Relaxed crystal structures

Ba4Pd (P2/m), relaxed in r2SCAN+rVV10:
{"group": "P2/m", "cell": {"a": 7.475, "b": 4.728, "c": 7.491, "beta": 97.2}, "sites": [["Ba", "2m", 0.266, 0, 0.7125], ["Ba", "2n", 0.224, 0.5, 0.1991], ["Pd", "1a", 0, 0, 0]]}

MnGa4 (Im-3m), relaxed in r2SCAN+rVV10:
{"group": "Im-3m", "cell": {"a": 5.548}, "sites": [["Mn", "2a", 0, 0, 0], ["Ga", "8c", 0.25, 0.25, 0.25]]}

Mn3Zn5 (Cmmm), relaxed in r2SCAN+rVV10:
{"group": "Cmmm", "cell": {"a": 7.571, "b": 7.86, "c": 3.726}, "sites": [["Mn", "2a", 0, 0, 0], ["Mn", "4j", 0, 0.2541, 0.5], ["Zn", "2b", 0.5, 0, 0], ["Zn", "4e", 0.25, 0.25, 0], ["Zn", "4h", 0.2463, 0, 0.5]]}

FeCo8 (I4/mmm), relaxed in r2SCAN+rVV10:
{"group": "I4/mmm", "cell": {"a": 7.457, "c": 3.51}, "sites": [["Fe", "2a", 0, 0, 0], ["Co", "8h", 0.3308, 0.3308, 0], ["Co", "8i", 0.3369, 0, 0]]}

Mn2Ni (Pnma), relaxed in r2SCAN+rVV10:
{"group": "Pnma", "cell": {"a": 5.16, "b": 3.719, "c": 7.769}, "sites": [["Mn", "4c", 0.1278, 0.25, 0.2648], ["Mn", "4c", 0.1427, 0.25, 0.9292], ["Ni", "4c", 0.1357, 0.25, 0.5913]]}

Mn2Ni (I4/mmm), relaxed in r2SCAN+rVV10:
{"group": "I4/mmm", "cell": {"a": 2.972, "c": 8.75}, "sites": [["Ni", "2a", 0, 0, 0], ["Mn", "4e", 0, 0, 0.3385]]}

Mn2Ni (Immm), relaxed in r2SCAN+rVV10:
{"group": "Immm", "cell": {"a": 2.903, "b": 3.056, "c": 8.704}, "sites": [["Ni", "2a", 0, 0, 0], ["Mn", "4i", 0, 0, 0.3384]]}

Fe2Co13 (P-1), relaxed in r2SCAN+rVV10:
{"group": "P-1", "cell": {"a": 4.288, "b": 5.551, "c": 7.461, "alpha": 102.78, "beta": 106.37, "gamma": 97.57}, "sites": [["Fe", "2i", 0.4004, 0.7957, 0.5344], ["Co", "1a", 0, 0, 0], ["Co", "2i", 0.0091, 0.0028, 0.6701], ["Co", "2i", 0.1896, 0.3967, 0.2625], ["Co", "2i", 0.2017, 0.401, 0.9335], ["Co", "2i", 0.2049, 0.4004, 0.6035], ["Co", "2i", 0.3948, 0.7974, 0.1953], ["Co", "2i", 0.4043, 0.8002, 0.8698]]}

FeCo8 (I4/mmm), relaxed in r2SCAN+rVV10:
{"group": "I4/mmm", "cell": {"a": 8.402, "c": 2.8}, "sites": [["Fe", "2a", 0, 0, 0], ["Co", "8h", 0.3339, 0.3339, 0], ["Co", "8i", 0.3339, 0, 0]]}
